Relaxed surfaces of Se3Sr4As2Cd2 (P-3m1)

Miller indices refer to the conventional cell with roughly a = 4.4 Å, c = 18.2 Å. A slab's termination, or an adsorbate's site, needn't be the most stable one. Unless it was free, the lattice is the bulk crystal's, which may come from another functional.

A (01-13) slab (8 As, 8 Cd, 12 Se and 16 Sr atoms), relaxed in r2SCAN+rVV10:
44
Lattice="4.4344 0 0 -2.2172 21.5306 0 0 0 27.2553" pbc="T T F"
Cd 2.217 9.27 8.186
As 0 10.704 8.178
Sr 2.217 12.951 8.454
Se 0 15.129 8.516
Sr 2.217 17.306 8.743
Se 0 19.496 8.777
Sr 0 0.138 8.972
Se 2.217 2.336 8.979
Sr 0 4.501 9.131
As 2.217 6.761 9.061
Cd 0 8.054 9.908
Cd 0 11.206 10.849
As 2.217 12.653 11.546
Sr 0 14.913 11.636
Se 2.217 17.127 11.8
Sr 0 19.325 11.902
Se 0 -0.001 12.032
Sr 2.217 2.205 12.103
Se 0 4.408 12.214
Sr 2.217 6.614 12.341
As 0 8.873 12.464
Cd 2.217 10.301 13.064
Cd 2.217 13.284 14.192
As 0 14.712 14.792
Sr 2.217 16.972 14.914
Se 0 19.177 15.041
Se 2.217 2.056 15.223
Sr 2.217 21.381 15.152
Sr 0 4.26 15.353
Se 2.217 6.459 15.455
Sr 0 8.672 15.62
As 2.217 10.932 15.709
Cd 0 12.379 16.406
Cd 0 15.531 17.348
Sr 0 19.085 18.124
As 2.217 16.824 18.195
Sr 2.217 1.917 18.283
Se 2.217 21.25 18.276
Se 0 4.09 18.478
Sr 2.217 6.28 18.513
Se 0 8.457 18.739
Sr 2.217 10.635 18.801
As 0 12.882 19.077
Cd 2.217 14.316 19.07

A (0001) slab (2 As, 2 Cd, 3 Se and 4 Sr atoms), relaxed in r2SCAN+rVV10:
11
Lattice="4.4344 0 0 -2.2172 3.8403 0 0 0 31.6431" pbc="T T F"
Cd 0 2.56 7.902
As 2.217 1.28 8.496
Sr 0 0 10.442
Se 0 2.56 12.232
Sr 2.217 1.28 14.027
Se 0 0 15.822
Sr 0 2.56 17.617
Se 2.217 1.28 19.411
Sr 0 0 21.201
As 0 2.56 23.147
Cd 2.217 1.28 23.741

A (01-14) slab (8 As, 8 Cd, 12 Se and 16 Sr atoms), relaxed in r2SCAN+rVV10:
44
Lattice="4.4344 0 0 0 23.8075 0 0 0 25.7206" pbc="T T F"
As 2.217 6.246 7.594
Sr 0 4.035 7.905
Se 2.217 1.845 8.084
Cd 0 7.482 8.1
Sr 0 23.52 8.37
Se 2.217 21.324 8.497
Se 2.217 17 8.844
Sr 0 19.199 8.766
Sr 0 14.876 9.041
As 2.217 12.613 9.073
Cd 0 11.215 9.197
As 0 8.879 10.493
Sr 2.217 6.518 10.758
Se 0 4.37 11.018
Cd 2.217 10.266 11.117
Sr 2.217 2.182 11.18
Se 0 23.8 11.423
Sr 2.217 21.627 11.61
Cd 2.217 13.44 11.676
Se 0 19.402 11.835
Sr 2.217 17.232 11.952
As 0 14.944 12.15
As 2.217 11.341 13.57
Sr 0 9.053 13.769
Se 2.217 6.883 13.886
Cd 0 12.845 14.044
Sr 0 4.659 14.111
Se 2.217 2.486 14.297
Sr 0 0.296 14.541
Cd 0 16.019 14.603
Se 2.217 21.915 14.702
Sr 0 19.767 14.963
As 2.217 17.407 15.228
Cd 2.217 15.07 16.523
As 0 13.672 16.648
Sr 2.217 11.409 16.68
Se 0 9.285 16.876
Sr 2.217 7.087 16.954
Se 0 4.961 17.224
Sr 2.217 2.765 17.35
Se 0 0.633 17.637
Cd 2.217 18.803 17.62
Sr 2.217 22.25 17.816
As 0 20.039 18.127

A (01-12) slab (12 As, 12 Cd, 18 Se and 24 Sr atoms), relaxed in r2SCAN+rVV10:
66
Lattice="8.8687 0 0 0 19.744 0 0 0 26.0134" pbc="T T F"
Se 8.866 0.39 7.692
Sr 2.021 2.372 8.299
Sr 6.846 2.371 8.321
Se 4.433 4.292 8.605
Se 0.001 4.512 8.743
Cd 4.44 11.275 8.966
Cd 8.863 11.26 8.965
Sr 2.25 6.504 9.245
Sr 6.619 6.523 9.161
As 2.213 12.658 9.218
As 6.657 12.669 9.209
As 0.002 8.67 9.49
As 4.432 8.686 9.502
Sr 0.003 14.844 9.815
Sr 4.433 14.815 9.83
Se 2.25 16.919 10.297
Se 6.621 16.915 10.288
Cd 6.658 9.83 10.534
Cd 2.211 9.855 10.529
Sr 8.865 19.052 10.502
Sr 4.443 18.957 10.907
Se 2.26 1.481 11.207
Se 6.611 1.485 11.221
Sr 4.425 3.661 11.717
Sr 0.014 3.671 11.768
Cd 2.219 12.73 11.943
Cd 6.651 12.72 11.936
Se 6.644 5.823 12.142
Se 2.226 5.793 12.243
Sr 0.02 7.977 12.7
Sr 4.414 7.984 12.711
As 0 14.029 12.822
As 4.435 14.031 12.831
As 2.217 10.197 13.191
As 6.651 10.195 13.182
Sr 2.197 16.249 13.313
Sr 6.672 16.242 13.302
Se 8.86 18.433 13.77
Se 4.442 18.403 13.871
Cd 4.435 11.505 14.077
Cd 8.867 11.495 14.07
Sr 2.203 0.811 14.245
Sr 6.661 0.821 14.297
Se 4.475 2.997 14.792
Se 8.825 3 14.806
Sr 6.643 5.269 15.107
Sr 2.221 5.173 15.511
Cd 0.006 14.371 15.484
Cd 4.428 14.396 15.479
Se 4.465 7.311 15.726
Se 8.836 7.306 15.716
Sr 2.215 9.381 16.198
Sr 6.652 9.411 16.184
As 6.654 15.54 16.512
As 2.215 15.555 16.523
As 0.004 11.568 16.795
As 4.429 11.557 16.804
Sr 8.836 17.722 16.768
Sr 4.467 17.702 16.852
Cd 2.222 12.965 17.049
Cd 6.645 12.951 17.047
Se 2.216 19.714 17.27
Se 6.653 0.19 17.409
Sr 0.197 2.109 17.714
Sr 4.24 2.111 17.692
Se 2.22 4.091 18.321
